Relaxed structures: amorphous SiO2/HfO2 with an oxide layer of 50% Bi and 50% Ce

Each slab has the added oxide between SiO2 below and HfO2 above. Learned potentials melted, quenched and relaxed it. DFT then relaxed only its middle, for up to 12 steps.

A slab (Bi4Ce4Hf24O110Si24), relaxed in r2SCAN:
166
Lattice="10.5 0 0 0 10.5 0 0 0 30" pbc="T T F"
O 7.487 4.775 5.397
O 4.785 4.361 5.507
O 6.222 2.207 5.67
O 9.976 4.324 5.831
O 2.153 3.563 5.867
O 9.567 6.902 5.862
Si 6.265 3.812 5.956
O 1.538 8.068 6.082
O 0.274 1.742 6.156
Si 8.825 5.439 6.16
O 6.051 10.086 6.229
O 8.296 1.01 6.323
O 9.984 9.557 6.251
Si 0.625 3.317 6.401
Si 3.409 4.463 6.389
O 2.889 5.972 6.411
O 4.306 8.141 6.486
Si 10.488 8.053 6.6
Si 9.77 0.587 6.744
Si 6.728 1.001 6.653
Si 2.859 7.511 6.851
Si 5.507 8.925 7.233
O 6.395 3.799 7.576
O 8.242 5.737 7.647
O 6.797 7.999 7.671
O 3.838 4.085 7.923
O 0.604 3.731 7.955
O 6.477 1.127 8.281
O 0.049 7.833 8.252
O 9.853 0.628 8.351
O 2.609 7.785 8.435
Si 7.15 6.618 8.464
Si 5.287 4.387 8.585
O 4.895 9.647 8.551
O 5.663 5.964 8.652
Si 1.295 8.317 9.189
Si 5.988 0.038 9.357
O 1.363 9.933 9.395
Si 0.423 3.519 9.559
Si 0.249 0.56 9.665
O 7.78 6.893 9.926
O 7.362 9.79 9.862
O 0.9 2.004 9.954
O 5.49 3.716 10.046
O 9.435 3.757 10.225
O 1.355 4.558 10.334
O 1.163 7.704 10.649
O 5.26 0.612 10.651
O 9.756 0.208 10.908
Si 8.309 10.009 11.161
O 3.365 3.388 11.433
O 3.066 6.107 11.425
Si 8.216 7.046 11.47
Si 4.967 3.552 11.578
Si 2.376 4.669 11.588
Si 9.083 4.326 11.728
O 9.409 5.964 11.814
Si 2.305 7.482 11.796
O 8.73 8.562 11.771
O 3.423 8.657 11.753
O 7.515 4.278 12.104
O 7.453 0.435 12.175
Si 5.853 0.754 12.155
O 5.557 2.309 12.46
O 5.157 4.832 12.547
O 7.002 6.779 12.502
O 9.824 3.601 12.941
O 1.726 4.554 13.049
Si 6.619 5.297 13.083
O 5.138 10.232 13.146
O 1.424 7.481 13.159
Si 3.844 9.242 13.241
Bi 1.009 2.427 13.465
O 2.56 10.156 13.629
Ce 0.571 9.48 14.044
O 4.181 7.903 14.077
O 10.066 0.936 14.427
Ce 0.234 5.784 14.519
O 6.737 5.163 14.659
O 10.158 8.038 15.173
O 0.88 3.147 15.401
Bi 5.362 3.188 15.479
O 4.088 4.901 15.76
O 9.191 5.559 15.864
O 1.716 5.874 15.873
Bi 4.058 7.254 16.042
O 1.28 10.277 16.02
O 3.497 2.289 16.261
O 4.064 9.676 16.262
O 6.505 1.131 16.379
O 6.157 7.863 16.434
Hf 10.418 1.298 16.455
Hf 2.452 4.048 16.754
Ce 7.47 5.967 17.002
O 9.086 2.595 17.152
Hf 5.854 9.814 17.173
Hf 2.87 0.483 17.271
O 6.273 3.775 17.4
Bi 0.132 8.257 17.489
O 1.266 2.003 17.793
O 9.736 10.238 17.825
Hf 7.323 2.075 17.979
O 1.059 4.692 18.149
O 8.729 7.419 18.125
O 4.539 0.612 18.341
O 3.499 4.504 18.424
O 7.231 0.132 18.549
O 2.088 9.538 18.48
O 8.702 4.728 18.671
O 5.8 6.082 18.811
Hf 10.176 3.456 18.91
O 5.49 8.901 19.037
O 9.027 1.866 19.617
O 6.033 2.264 19.647
Hf 5.417 4.207 19.641
O 0.805 7.108 19.676
Hf 2.169 5.386 19.82
Hf 8.956 10.459 19.849
Hf 5.474 0.3 20.136
O 3.335 7.105 20.093
Ce 8.892 6.297 20.294
Hf 5.412 7.433 20.282
Hf 2.007 8.719 20.27
O 0.319 4.501 20.589
O 7.377 7.519 20.574
O 7.023 4.776 20.749
O 0.17 9.697 20.657
O 3.809 4.559 20.801
O 3.764 9.825 20.794
O 7.228 10.13 20.864
O 1.968 3.087 22.407
O 5.471 3.084 22.405
O 8.965 3.086 22.404
O 1.972 8.337 22.411
O 5.466 8.335 22.405
O 8.967 8.335 22.407
O 1.968 0.365 22.603
O 5.466 0.363 22.604
O 8.968 0.362 22.601
O 1.969 5.615 22.601
O 5.468 5.612 22.599
O 8.969 5.614 22.602
Hf 0.217 4.502 22.889
Hf 3.718 4.5 22.887
Hf 7.217 4.5 22.888
Hf 3.717 9.75 22.893
Hf 0.218 9.752 22.892
Hf 7.216 9.751 22.889
Hf 1.968 1.838 23.991
Hf 5.467 1.838 23.992
Hf 8.967 1.838 23.989
Hf 1.97 7.086 23.993
Hf 5.468 7.087 23.989
Hf 8.968 7.087 23.992
O 0.217 0.693 24.416
O 3.716 0.691 24.418
O 7.218 0.692 24.414
O 0.215 3.134 24.363
O 3.719 3.133 24.363
O 7.218 3.135 24.366
O 0.219 5.941 24.416
O 3.72 5.939 24.414
O 7.218 5.941 24.413
O 0.217 8.383 24.367
O 3.721 8.382 24.369
O 7.215 8.384 24.364

A slab (Bi4Ce4Hf24O110Si24), relaxed in r2SCAN:
166
Lattice="10.5 0 0 0 10.5 0 0 0 30" pbc="T T F"
O 8.751 1.072 5.384
O 0.899 1.515 5.5
O 9.747 3.645 5.591
O 7.981 8.925 5.661
O 6.188 0.344 5.861
O 3.649 1.097 5.915
O 9.071 6.394 5.868
Si 9.928 2.061 5.971
Si 7.746 10.481 6.101
O 7.373 4.471 6.24
Si 8.949 4.845 6.373
Si 2.13 1.106 6.499
Si 8.864 7.868 6.543
O 10.311 8.581 6.622
Si 5.07 1.144 6.714
O 5.533 2.681 6.88
O 1.906 10.106 7.075
Si 6.373 3.944 7.391
O 9.815 1.931 7.6
O 2.064 2.247 7.632
O 8.029 0.079 7.707
O 5.334 5.141 7.731
Si 0.784 9.171 7.759
O 9.45 4.824 7.93
O 8.181 7.773 8.028
O 4.922 0.519 8.214
O 1.421 7.861 8.444
Si 9.256 0.728 8.539
O 7.304 3.575 8.684
O 10.433 10.126 8.771
O 3.167 4.187 8.881
Si 4.35 5.271 9
Si 2.384 2.801 9.096
O 3.718 6.763 9.079
Si 8.555 4.47 9.235
Si 2.679 7.89 9.523
O 3.366 9.379 9.531
Si 4.071 0.323 9.58
O 0.977 3.324 9.607
Si 7.725 7.424 9.558
O 8.152 5.887 9.821
O 2.993 1.527 9.851
O 8.915 1.005 10.127
O 6.224 7.293 10.183
O 5.125 5.051 10.389
O 9.186 3.747 10.552
O 8.527 8.379 10.62
O 5.011 0.578 10.88
Si 0.222 3.407 10.982
O 2.167 7.618 11.025
Si 5.958 6.091 11.398
Si 9.83 0.688 11.476
O 0.264 9.903 11.503
O 0.283 1.986 11.68
O 9.945 6.61 11.766
O 0.906 4.446 12.005
O 6.736 4.687 12.1
Si 8.722 7.674 12.093
Si 4.514 1.071 12.359
O 7.307 7.002 12.481
O 3.546 2.343 12.625
O 4.909 6.574 12.571
Ce 1.209 8.402 12.701
O 8.934 0.843 12.88
Si 0.075 5.56 12.851
O 3.63 10.278 12.888
Ce 7.317 3.012 13.049
O 5.888 1.445 13.139
O 9.388 8.48 13.343
O 9.38 4.801 13.608
O 1.073 6.453 13.729
O 0.797 1.323 14.23
Si 9.681 1.215 14.345
Bi 2.521 2.782 14.431
Ce 5.927 7.078 14.366
Si 3.404 9.951 14.46
O 8.872 2.567 14.726
O 1.978 9.231 14.695
O 7.118 8.924 14.873
O 4.631 9.012 14.887
O 6.678 3.964 15.098
O 3.301 0.848 15.327
O 9.546 0.136 15.561
Hf 8.83 4.647 15.573
O 7.929 6.394 15.555
Bi 8.984 8.344 15.632
O 5.023 5.831 15.897
O 4.163 3.328 16.065
Si 5.482 4.311 16.188
Bi 5.993 10.11 16.345
Ce 1.243 0.25 16.536
O 0.068 4.955 16.464
O 1.093 2.349 16.666
O 8.617 3.781 17.408
O 0.691 8.936 17.446
O 7.529 8.968 17.434
O 4.483 9.106 17.464
O 5.984 3.986 17.736
Hf 0.212 3.623 17.908
Bi 3.847 2.739 18.306
O 2.349 0.982 18.517
O 6.207 1.409 18.69
O 2.168 3.994 18.675
Hf 7.515 2.971 18.812
O 2.377 6.749 18.831
O 9.392 1.987 18.861
O 5.859 6.797 18.899
Hf 4.127 8 18.995
O 9.317 7.332 19.123
Hf 0.815 8.145 19.242
Hf 7.395 8.235 19.261
O 0.119 4.59 19.784
O 2.642 9.055 19.908
O 5.554 9.136 19.949
O 7.586 4.538 20.111
O 0.288 9.852 20.135
O 4.201 4.33 20.195
Hf 2.338 5.355 20.242
O 7.922 9.905 20.217
Hf 2.212 0.445 20.408
Hf 6.006 0.489 20.446
Hf 9.418 0.794 20.454
Hf 5.751 5.559 20.472
Hf 9.283 5.823 20.496
O 4.103 1.302 20.816
O 7.586 1.849 20.924
O 0.662 6.825 20.943
O 4.08 6.791 20.911
O 0.69 1.73 20.997
O 7.507 6.95 20.986
O 2.357 0.462 22.584
O 5.861 0.46 22.584
O 9.356 0.467 22.586
O 2.356 5.71 22.588
O 5.857 5.711 22.586
O 9.364 5.718 22.591
O 2.358 2.988 22.781
O 5.861 2.987 22.78
O 9.359 2.995 22.777
O 2.359 8.237 22.783
O 5.86 8.237 22.781
O 9.361 8.243 22.78
Hf 0.607 1.876 23.066
Hf 4.108 1.874 23.068
Hf 7.611 1.875 23.07
Hf 0.609 7.124 23.075
Hf 4.109 7.124 23.072
Hf 7.611 7.126 23.07
Hf 2.358 4.459 24.172
Hf 5.86 4.459 24.17
Hf 9.36 4.461 24.172
Hf 2.36 9.71 24.169
Hf 5.861 9.71 24.169
Hf 9.36 9.713 24.17
O 0.608 0.505 24.539
O 4.109 0.503 24.541
O 7.607 0.504 24.545
O 4.107 5.752 24.544
O 7.606 5.753 24.542
O 0.607 3.311 24.596
O 4.109 3.311 24.594
O 7.611 3.312 24.598
O 0.609 5.754 24.551
O 0.609 8.564 24.599
O 4.11 8.562 24.595
O 7.611 8.562 24.597

A slab (Bi4Ce4Hf24O110Si24), relaxed in r2SCAN:
166
Lattice="10.5 0 0 0 10.5 0 0 0 30" pbc="T T F"
O 8.5 3.417 5.059
O 6.526 1.433 5.577
Si 7.221 2.867 5.978
O 3.839 0.305 6.147
O 5.876 3.805 6.191
Si 9.366 3.855 6.448
Si 5.399 0.698 6.543
O 9.153 5.465 6.6
O 0.466 3.497 6.668
O 6.089 9.77 6.811
O 1.533 9.385 6.998
Si 2.679 0.043 7.294
O 8.234 2.994 7.33
O 3.312 3.668 7.291
O 7.688 7.738 7.389
O 1.906 1.447 7.526
Si 4.943 3.433 7.502
Si 1.785 3.06 7.593
O 5.182 1.82 7.734
Si 8.811 6.591 7.721
O 10.291 7.312 7.913
Si 6.584 8.789 7.978
Si 1.046 8.331 8.177
O 2.461 7.602 8.62
O 5.242 8.067 8.601
O 3.459 9.999 8.64
O 5.672 4.279 8.681
O 8.081 5.749 8.919
O 7.314 9.8 9.027
O 1.367 3.552 9.089
Si 3.756 8.474 9.172
O 0.505 9.265 9.391
Si 6.725 5.138 9.606
O 5.736 6.306 10.052
Si 0.896 3.516 10.63
Si 7.077 10.265 10.551
O 7.619 1.302 10.722
O 3.919 7.94 10.712
O 9.836 3.053 10.766
Si 0.419 9.718 10.941
O 5.489 10.191 10.91
O 10.007 0.527 11.14
O 7.183 4.624 11.123
Si 4.718 6.616 11.233
O 1.898 2.436 11.293
O 1.103 4.973 11.331
Si 9.036 1.783 11.416
O 1.902 10.218 11.395
O 7.798 9.176 11.485
O 3.664 5.44 11.592
O 10.291 8.551 11.872
Si 2.281 1.127 12.126
O 8.412 6.758 12.309
O 3.883 1.131 12.37
Si 2.216 5.582 12.363
Si 7.224 5.676 12.416
Si 4.888 10.349 12.421
O 5.774 6.549 12.535
Si 8.782 8.353 12.474
O 2.147 7.183 12.703
O 8.64 2.087 12.955
O 4.091 9.088 13.012
O 6.146 0.202 13.363
O 1.463 1.201 13.504
Si 2.961 8.16 13.735
O 2.147 4.811 13.763
O 7.21 4.81 13.778
Ce 6.687 2.387 13.852
O 8.621 8.869 13.986
O 5.019 3.517 14.324
O 1.946 9.095 14.534
O 3.904 7.225 14.709
Ce 5.215 5.472 15.009
Si 1.584 1.424 15.074
O 0.969 2.891 15.475
Ce 7.03 9.575 15.494
O 3.077 1.286 15.668
O 6.319 1.254 15.685
Hf 1.712 4.82 15.746
Bi 0.348 8.867 15.908
O 0.485 0.623 15.976
O 7.131 7.396 16.121
O 1.31 6.71 16.192
O 3.545 4.94 16.261
O 8.519 9.932 16.806
Hf 4.599 1.148 16.9
Bi 3.195 7.406 17.185
O 5.279 9.743 17.17
Hf 0.136 2.301 17.395
O 5.15 2.942 17.415
O 8.91 3.084 17.4
O 5.457 6.055 17.389
O 1.902 9.216 17.355
O 1.135 4.133 17.605
Si 6.85 6.869 17.613
O 7.852 5.793 18.291
O 0.148 0.612 18.791
O 3.716 0.632 18.845
O 6.634 8.034 18.79
Ce 4.945 4.342 18.891
O 2.905 5.967 18.941
Hf 8.721 4.14 19.132
Bi 8.735 9.807 19.055
O 6.832 0.5 19.158
O 0.221 8.389 19.223
O 3.507 8.516 19.329
Hf 1.749 9.705 19.349
O 0.014 3.026 19.379
O 3.138 3.23 19.363
O 6.931 3.349 19.447
Hf 5.242 9.738 19.407
Hf 1.529 4.515 19.686
O 10.092 5.544 19.854
O 4.968 5.795 20.625
O 1.77 0.655 20.831
Hf 3.502 1.834 20.808
Hf 6.91 1.829 20.804
Bi 6.937 6.854 20.812
Hf 3.412 7.047 20.781
Hf 0.087 7.226 20.84
O 8.762 0.693 20.866
Hf 10.484 1.726 20.897
O 5.133 0.557 20.994
O 8.735 3.227 21.23
O 1.758 5.934 21.166
O 8.784 8.185 21.243
O 5.371 8.368 21.166
O 1.761 8.501 21.243
O 5.154 3.07 21.258
O 1.641 3.187 21.342
O 3.474 2.009 22.942
O 6.971 2.012 22.944
O 10.477 2.016 22.94
O 3.476 7.26 22.933
O 6.976 7.264 22.937
O 10.475 7.266 22.941
O 3.475 4.534 23.129
O 6.977 4.539 23.132
O 10.474 4.543 23.138
O 3.477 9.787 23.135
O 6.978 9.791 23.13
O 10.477 9.792 23.127
Hf 1.722 3.424 23.424
Hf 5.225 3.42 23.423
Hf 8.726 3.426 23.425
Hf 1.726 8.674 23.419
Hf 5.227 8.674 23.419
Hf 8.727 8.675 23.42
Hf 3.476 0.757 24.526
Hf 6.977 0.757 24.525
Hf 10.477 0.759 24.522
Hf 3.477 6.008 24.517
Hf 6.977 6.01 24.52
Hf 10.476 6.013 24.526
O 1.722 2.051 24.898
O 5.222 2.053 24.902
O 8.728 2.051 24.895
O 1.728 4.862 24.949
O 5.226 4.861 24.943
O 1.728 7.303 24.892
O 5.225 7.302 24.891
O 8.726 7.305 24.893
O 1.725 10.109 24.948
O 5.229 10.111 24.947
O 8.727 10.109 24.948
O 8.724 4.863 24.954

A slab (Bi4Ce4Hf24O110Si24), relaxed in r2SCAN:
166
Lattice="10.5 0 0 0 10.5 0 0 0 29" pbc="T T F"
O 8.848 3.365 5.037
O 1.021 2.878 5.057
O 9.662 0.844 5.187
O 3.728 3.622 5.222
O 1.872 5.429 5.244
O 8.934 8.699 5.184
O 8.555 5.945 5.266
O 5.6 1.878 5.525
O 6.349 4.383 5.519
Si 10.038 2.383 5.577
Si 2.183 3.877 5.652
Si 7.954 4.515 5.783
O 3.03 7.819 5.871
Si 8.817 10.15 5.919
Si 5.149 3.364 5.971
Si 9.135 7.288 5.986
O 4.617 9.996 6.04
O 7.244 10.468 6.036
Si 1.817 6.752 6.199
O 0.26 7.228 6.163
Si 5.798 0.552 6.416
Si 4.233 8.568 6.706
O 5.679 7.827 6.901
O 10.024 2.492 7.205
O 2.139 3.711 7.273
O 8.223 7.359 7.345
O 8.171 4.303 7.398
O 9.385 9.998 7.42
O 4.959 3.397 7.598
O 2.187 6.271 7.71
O 5.723 0.973 7.998
Si 9.48 3.697 8.147
Si 6.803 7.678 8.07
O 0.044 4.913 8.249
O 3.749 8.803 8.22
O 1.15 9.013 8.218
Si 1.66 4.864 8.306
Si 10.202 9.527 8.702
Si 5.349 2.365 8.764
O 6.919 9.015 8.96
O 6.399 6.482 9.098
Si 2.486 8.871 9.233
O 10.443 0.459 9.358
O 6.598 2.936 9.631
O 9.275 2.948 9.566
O 4.109 2.324 9.8
O 2.247 4.77 9.805
O 9.379 8.638 9.789
Si 10.321 1.815 10.14
O 1.269 2.477 10.108
O 2.595 7.576 10.225
Si 7.851 9.001 10.287
O 2.508 10.102 10.319
Si 6.403 6.478 10.723
O 7.722 10.472 10.902
Si 1.664 3.791 10.961
Si 6.756 3.459 11.158
O 7.084 5.067 11.201
O 7.363 7.733 11.211
O 4.921 6.709 11.343
Si 4.12 2.399 11.434
O 9.889 1.393 11.626
Si 3.41 7.32 11.626
O 0.408 4.358 11.764
O 4.272 0.849 11.851
O 5.324 3.353 11.904
Si 3.024 10.29 11.879
Si 8.386 0.963 12.012
O 7.64 2.41 12.006
O 2.796 3.205 11.98
O 3.582 8.809 12.339
O 2.575 6.352 12.592
Bi 10.462 6.116 12.739
O 2.04 0.414 12.993
O 8.534 0.016 13.294
O 8.821 5.137 13.823
O 4.138 2.114 14.33
Hf 2.177 1.803 14.507
O 5.051 4.533 14.52
O 0.701 5.443 14.494
O 0.064 2.181 14.586
Bi 6.553 5.932 14.684
O 7.819 2.125 14.836
Ce 2.975 5.569 14.824
O 4.926 7.497 14.971
Bi 9.293 0.632 15.102
Hf 5.834 2.482 15.247
O 5.712 0.381 15.485
Ce 9.57 4.006 15.458
O 2.341 7.485 15.536
Ce 4.149 9.328 15.512
O 2.202 3.654 15.646
O 2.268 0.405 15.817
O 7.251 4.276 15.841
O 5.769 2.545 17.267
O 0.497 5.378 17.415
O 0.639 2.141 17.519
O 8.615 2.692 17.496
O 3.157 5.522 17.547
O 5.747 8.892 17.479
O 0.566 9.31 17.538
Bi 7.042 0.267 17.593
O 5.872 5.789 17.594
Ce 1.706 7.417 17.635
O 8.386 8.915 17.614
O 3.204 9.268 17.598
O 8.401 5.768 17.67
O 3.155 2.135 17.778
Hf 1.846 0.463 17.931
Hf 1.875 3.819 17.87
Hf 7.097 4.068 17.957
Hf 7.068 7.379 18.156
O 5.566 0.447 19.141
Hf 9.746 2.202 19.131
Hf 9.727 9.215 19.146
Hf 4.511 2.226 19.189
Hf 9.773 5.597 19.172
Hf 4.437 5.686 19.165
Hf 4.45 9.137 19.209
O 0.291 7.386 19.28
O 0.37 0.456 19.401
O 0.416 3.876 19.415
O 5.628 3.946 19.403
O 8.351 0.454 19.506
O 3.104 7.421 19.53
O 3.093 0.353 19.645
O 3.101 3.962 19.601
O 8.33 3.979 19.644
O 5.626 7.424 19.575
O 8.339 7.409 19.698
O 4.226 2.184 21.301
O 9.473 2.181 21.282
O 4.224 5.683 21.3
O 9.473 5.676 21.285
O 4.226 9.178 21.299
O 9.474 9.182 21.283
O 1.698 2.18 21.488
O 6.944 2.177 21.485
O 1.699 5.677 21.491
O 6.944 5.679 21.479
O 1.7 9.182 21.49
O 6.945 9.177 21.476
Hf 2.814 0.431 21.783
Hf 8.062 0.428 21.762
Hf 2.816 3.928 21.786
Hf 8.062 3.929 21.763
Hf 2.817 7.43 21.784
Hf 8.064 7.428 21.763
Hf 0.221 2.178 22.871
Hf 5.481 2.176 22.883
Hf 0.225 5.675 22.873
Hf 5.481 5.678 22.88
Hf 0.225 9.179 22.871
Hf 5.482 9.175 22.878
O 9.429 0.434 23.237
O 9.431 3.928 23.238
O 9.432 7.429 23.238
O 1.37 0.429 23.304
O 4.185 0.431 23.255
O 6.628 0.422 23.296
O 1.373 3.926 23.308
O 4.186 3.932 23.26
O 6.629 3.929 23.296
O 1.371 7.428 23.3
O 4.185 7.43 23.259
O 6.63 7.428 23.294

A slab (Bi4Ce4Hf24O110Si24), relaxed in r2SCAN:
166
Lattice="10.5 0 0 0 10.5 0 0 0 30" pbc="T T F"
O 0.058 4.29 5.311
O 0.013 8.662 5.303
O 9.067 2.102 5.42
O 8.322 10.027 5.382
O 1.52 6.485 5.554
O 8.272 7.332 5.577
O 2.578 8.879 5.643
O 6.614 1.457 5.701
O 2.605 4.09 5.676
O 8.034 4.657 5.774
Si 9.26 3.594 5.98
Si 1.286 8.006 6.032
Si 9.034 8.709 5.953
Si 8.101 0.973 6.056
Si 1.323 4.971 6.051
O 4.821 10.1 6.067
O 4.25 2.17 6.16
O 4.728 7.453 6.197
O 4.949 4.838 6.499
Si 3.943 8.838 6.493
Si 5.319 1.043 6.556
Si 3.852 3.66 6.589
Si 8.076 6.075 6.581
Si 5.199 6.271 7.203
O 6.773 6.34 7.465
O 9.481 3.463 7.597
O 1.049 8.034 7.644
O 9.126 8.83 7.577
O 8.233 0.871 7.679
O 1.112 4.947 7.679
O 9.29 6.03 7.662
O 5.707 0.946 8.147
O 3.523 3.583 8.149
O 3.565 8.89 8.072
Si 10.117 4.784 8.302
Si 10.39 8.672 8.58
O 4.507 6.543 8.651
O 0.139 10.294 8.673
Si 7.152 0.854 8.898
O 1.491 1.993 8.926
Si 3.889 7.878 9.281
Si 2.823 2.902 9.416
Si 0.821 0.749 9.739
O 7.142 9.938 9.736
O 9.975 4.931 9.878
O 7.177 2.016 10.013
O 2.551 7.577 10.104
O 0.065 8.187 10.134
O 2.263 4.192 10.253
O 4.937 8.502 10.312
O 3.891 2.149 10.37
O 1.865 10.202 10.497
Si 1.52 8.591 10.826
O 10.253 1.269 10.863
Si 6.238 9.25 10.894
Si 9.801 5.053 11.481
Ce 5.743 2.127 11.639
O 7.114 8.145 11.648
Si 1.957 4.21 11.819
O 9.33 3.568 11.945
O 5.562 10.342 11.917
O 8.831 6.218 11.967
O 0.792 5.311 12.13
Si 10.268 2.252 12.161
O 1.331 2.76 12.247
O 1.832 8.562 12.398
O 3.278 4.461 12.715
Si 7.833 7.23 12.765
Bi 3.308 10.073 12.9
O 4.201 2.018 13.339
O 7.051 2.097 13.254
O 9.939 1.551 13.571
O 6.777 6.288 13.553
O 8.593 8.24 13.776
Si 3.714 3.43 13.962
O 4.919 4.239 14.68
Bi 5.112 6.302 14.801
O 3.38 9.048 14.759
O 2.406 3.193 14.865
O 9.274 4.068 15.048
O 0.746 8.456 14.951
Ce 7.986 1.836 15.107
Bi 0.993 1.006 15.224
Bi 0.807 4.561 15.528
Hf 9.404 8.644 15.498
O 9.639 0.187 15.817
Si 2.159 8.597 15.773
O 7.001 0.02 15.969
O 9.038 6.905 16.312
O 6.408 6.159 16.434
O 0.625 2.65 16.538
O 7.143 3.226 16.507
Hf 8.265 5.054 16.499
O 2.413 7.228 16.574
O 1.835 9.916 16.729
O 10.176 4.811 17.619
Ce 6.252 10.375 17.91
O 4.95 1.693 18.239
O 10.425 8.462 18.235
O 2.207 4.649 18.323
O 5.466 8.343 18.309
O 4.935 4.685 18.419
O 7.594 4.842 18.408
Hf 6.016 6.431 18.483
Ce 1.142 6.592 18.456
O 0.339 1.151 18.62
Hf 0.74 3.155 18.584
O 7.593 1.629 18.658
Hf 6.286 3.172 18.703
O 3.562 10.149 18.688
Hf 1.421 9.909 18.814
O 8.123 9.778 19.05
O 2.279 8.129 19.364
O 7.569 6.927 19.64
O 9.602 3.18 19.676
Hf 9.13 1.022 19.857
O 4.551 6.576 19.937
Hf 3.944 1.179 20
Hf 3.518 4.712 20.028
Hf 9.063 8.306 19.986
Hf 4.139 8.536 20.058
Hf 8.688 5.024 20.172
O 10.098 6.542 20.16
O 2.007 3.089 20.325
O 4.751 3.007 20.397
O 2.164 0.413 20.517
O 10.398 9.772 20.497
O 5.354 10.287 20.461
O 7.115 3.642 20.607
O 2.035 5.847 20.815
O 7.914 0.811 21.495
O 10.385 1.442 21.686
O 10.141 4.561 21.839
O 2.98 8.866 21.751
O 7.948 5.661 21.897
O 4.531 4.875 22.013
O 8.12 8.491 21.953
O 5.436 8.249 22.095
Hf 1.039 3.044 22.259
Hf 6.023 3.356 22.28
Hf 1.325 10.198 22.294
O 5.328 1.434 22.435
Hf 6.465 10.095 22.362
Hf 0.931 6.305 22.516
O 0.473 8.274 22.631
O 2.352 1.594 22.786
Hf 6.603 6.778 23.042
Hf 9.023 1.28 23.205
O 7.656 2.775 23.326
O 1.967 4.5 23.265
Hf 8.811 4.587 23.422
Hf 3.811 8.414 23.497
O 6.533 4.851 23.728
O 2.514 6.828 23.723
Hf 9.196 8.558 23.663
O 10.119 2.968 23.847
Hf 3.821 5.088 23.828
O 10.344 10.33 23.815
Hf 3.938 1.185 23.868
O 9.895 6.247 23.908
O 7.845 10.236 23.87
O 2.616 9.977 24.027
O 5.129 9.995 23.988
O 4.269 3.135 24.342
O 4.9 6.801 24.261
O 7.662 7.536 24.435
